Relaxed crystal structures

Ta2RhZn (P4/mmm), relaxed in r2SCAN:
{"group": "P4/mmm", "cell": {"a": 3.941, "c": 4.024}, "sites": [["Ta", "2e", 0, 0.5, 0.5], ["Rh", "1a", 0, 0, 0], ["Zn", "1c", 0.5, 0.5, 0]]}

Ta2RhZn (R-3m), relaxed in r2SCAN:
{"group": "R-3m", "cell": {"a": 8.032, "c": 20.564}, "sites": [["Zn", "3a", 0, 0, 0], ["Zn", "9d", 0.5, 0, 0.5], ["Zn", "6c", 0, 0, 0.1999], ["Rh", "18h", 0.1232, 0.8768, 0.093], ["Ta", "18h", 0.7868, 0.2132, 0.0255], ["Ta", "18h", 0.2059, 0.7941, 0.2278]]}

Ta2RhZn (R-3m), no spin, relaxed in r2SCAN:
{"group": "R-3m", "cell": {"a": 8.238, "c": 19.534}, "sites": [["Rh", "3a", 0, 0, 0], ["Rh", "9d", 0.5, 0, 0.5], ["Rh", "6c", 0, 0, 0.2219], ["Zn", "18h", 0.1133, 0.8867, 0.0989], ["Ta", "18h", 0.8014, 0.1986, 0.0249], ["Ta", "18h", 0.2097, 0.7903, 0.227]]}

Ta2RhZn (C2/m), relaxed in r2SCAN:
{"group": "C2/m", "cell": {"a": 8.623, "b": 5.174, "c": 14.304, "beta": 101.14}, "sites": [["Zn", "2a", 0, 0, 0], ["Ta", "4i", 0.3459, 0, 0.0234], ["Zn", "4i", 0.8916, 0, 0.1481], ["Rh", "8j", 0.6421, 0.2491, 0.1472], ["Ta", "4i", 0.415, 0, 0.2257], ["Ta", "4i", 0.1087, 0, 0.3243], ["Ta", "4i", 0.7724, 0, 0.3188], ["Ta", "4i", 0.4691, 0, 0.4053], ["Rh", "2c", 0, 0, 0.5], ["Zn", "4f", 0.25, 0.25, 0.5]]}

Ta2RhZn (P4/nmm), no spin, relaxed in r2SCAN:
{"group": "P4/nmm", "origin": 2, "cell": {"a": 3.189, "c": 12.431}, "sites": [["Ta", "2c", 0.25, 0.25, 0.0674], ["Ta", "2c", 0.25, 0.25, 0.7901], ["Rh", "2c", 0.25, 0.25, 0.3287], ["Zn", "2c", 0.25, 0.25, 0.5526]]}

Ta2RhZn (P4/nmm), no spin, relaxed in r2SCAN:
{"group": "P4/nmm", "origin": 2, "cell": {"a": 3.188, "c": 24.916}, "sites": [["Ta", "2c", 0.25, 0.25, 0.0352], ["Ta", "2c", 0.25, 0.25, 0.8953], ["Ta", "2c", 0.25, 0.25, 0.1729], ["Ta", "2c", 0.25, 0.25, 0.7556], ["Rh", "2c", 0.25, 0.25, 0.3022], ["Zn", "2c", 0.25, 0.25, 0.6364], ["Rh", "2c", 0.25, 0.25, 0.4176], ["Zn", "2c", 0.25, 0.25, 0.5282]]}

Ta2RhZn (P4/nmm), relaxed in r2SCAN:
{"group": "P4/nmm", "origin": 2, "cell": {"a": 3.189, "c": 12.431}, "sites": [["Ta", "2c", 0.25, 0.25, 0.0674], ["Ta", "2c", 0.25, 0.25, 0.7901], ["Rh", "2c", 0.25, 0.25, 0.3287], ["Zn", "2c", 0.25, 0.25, 0.5526]]}

Ta2RhZn (P4/mmm), relaxed in r2SCAN:
{"group": "P4/mmm", "cell": {"a": 3.197, "c": 24.761}, "sites": [["Zn", "1a", 0, 0, 0], ["Rh", "2h", 0.5, 0.5, 0.0583], ["Ta", "2g", 0, 0, 0.118], ["Ta", "2h", 0.5, 0.5, 0.1892], ["Ta", "2g", 0, 0, 0.2567], ["Ta", "2h", 0.5, 0.5, 0.3272], ["Rh", "2g", 0, 0, 0.3882], ["Zn", "2h", 0.5, 0.5, 0.4448], ["Zn", "1b", 0, 0, 0.5]]}

Ta2RhZn (P4/mmm), relaxed in r2SCAN:
{"group": "P4/mmm", "cell": {"a": 3.209, "c": 18.468}, "sites": [["Rh", "1a", 0, 0, 0], ["Ta", "2h", 0.5, 0.5, 0.0867], ["Ta", "2g", 0, 0, 0.1765], ["Ta", "2h", 0.5, 0.5, 0.2692], ["Rh", "2g", 0, 0, 0.3504], ["Zn", "2h", 0.5, 0.5, 0.4268], ["Zn", "1b", 0, 0, 0.5]]}

Ta2RhZn (P4mm), no spin, relaxed in r2SCAN:
{"group": "P4mm", "cell": {"a": 3.177, "c": 6.31}, "sites": [["Ta", "1a", 0, 0, 0], ["Ta", "1b", 0.5, 0.5, 0.2924], ["Rh", "1a", 0, 0, 0.5217], ["Zn", "1b", 0.5, 0.5, 0.7508]]}

Ta2RhZn (P4/nmm), relaxed in r2SCAN:
{"group": "P4/nmm", "origin": 2, "cell": {"a": 3.189, "c": 24.893}, "sites": [["Ta", "2c", 0.25, 0.25, 0.0362], ["Rh", "2c", 0.25, 0.25, 0.9056], ["Zn", "2c", 0.25, 0.25, 0.1547], ["Zn", "2c", 0.25, 0.25, 0.7931], ["Rh", "2c", 0.25, 0.25, 0.2657], ["Ta", "2c", 0.25, 0.25, 0.675], ["Ta", "2c", 0.25, 0.25, 0.3963], ["Ta", "2c", 0.25, 0.25, 0.5348]]}

Ta2CoZn (P4/nmm), no spin, relaxed in r2SCAN:
{"group": "P4/nmm", "origin": 2, "cell": {"a": 3.118, "c": 12.287}, "sites": [["Ta", "2c", 0.25, 0.25, 0.0715], ["Ta", "2c", 0.25, 0.25, 0.7802], ["Co", "2c", 0.25, 0.25, 0.3301], ["Zn", "2c", 0.25, 0.25, 0.5547]]}

Ta2CoZn (C2/m), no spin, relaxed in r2SCAN:
{"group": "C2/m", "cell": {"a": 8.483, "b": 4.965, "c": 14.093, "beta": 101.35}, "sites": [["Zn", "2a", 0, 0, 0], ["Ta", "4i", 0.3459, 0, 0.0233], ["Zn", "4i", 0.8859, 0, 0.1443], ["Co", "8j", 0.6381, 0.2491, 0.1455], ["Ta", "4i", 0.4103, 0, 0.2223], ["Ta", "4i", 0.1057, 0, 0.3198], ["Ta", "4i", 0.7692, 0, 0.3142], ["Ta", "4i", 0.469, 0, 0.4051], ["Co", "2c", 0, 0, 0.5], ["Zn", "4f", 0.25, 0.25, 0.5]]}

Ta2RhZn (P4mm), relaxed in r2SCAN:
{"group": "P4mm", "cell": {"a": 4.532, "c": 30.868}, "sites": [["Rh", "2c", 0.5, 0, 0], ["Ta", "1a", 0, 0, 0.0451], ["Zn", "1b", 0.5, 0.5, 0.0483], ["Rh", "2c", 0.5, 0, 0.0954], ["Ta", "1a", 0, 0, 0.1468], ["Ta", "1b", 0.5, 0.5, 0.1444], ["Ta", "2c", 0.5, 0, 0.201], ["Ta", "1a", 0, 0, 0.2549], ["Ta", "1b", 0.5, 0.5, 0.2551], ["Ta", "2c", 0.5, 0, 0.3119], ["Rh", "1a", 0, 0, 0.3601], ["Rh", "1b", 0.5, 0.5, 0.3601], ["Zn", "2c", 0.5, 0, 0.406], ["Zn", "1a", 0, 0, 0.4491], ["Zn", "1b", 0.5, 0.5, 0.4491], ["Zn", "2c", 0.5, 0, 0.4952], ["Zn", "1a", 0, 0, 0.5384], ["Zn", "1b", 0.5, 0.5, 0.5385], ["Rh", "2c", 0.5, 0, 0.5841], ["Ta", "1a", 0, 0, 0.6323], ["Ta", "1b", 0.5, 0.5, 0.6324], ["Ta", "2c", 0.5, 0, 0.689], ["Ta", "1a", 0, 0, 0.7444], ["Ta", "1b", 0.5, 0.5, 0.7448], ["Ta", "2c", 0.5, 0, 0.7992], ["Ta", "1a", 0, 0, 0.8558], ["Ta", "1b", 0.5, 0.5, 0.8535], ["Rh", "2c", 0.5, 0, 0.9047], ["Zn", "1a", 0, 0, 0.9516], ["Ta", "1b", 0.5, 0.5, 0.9548]]}
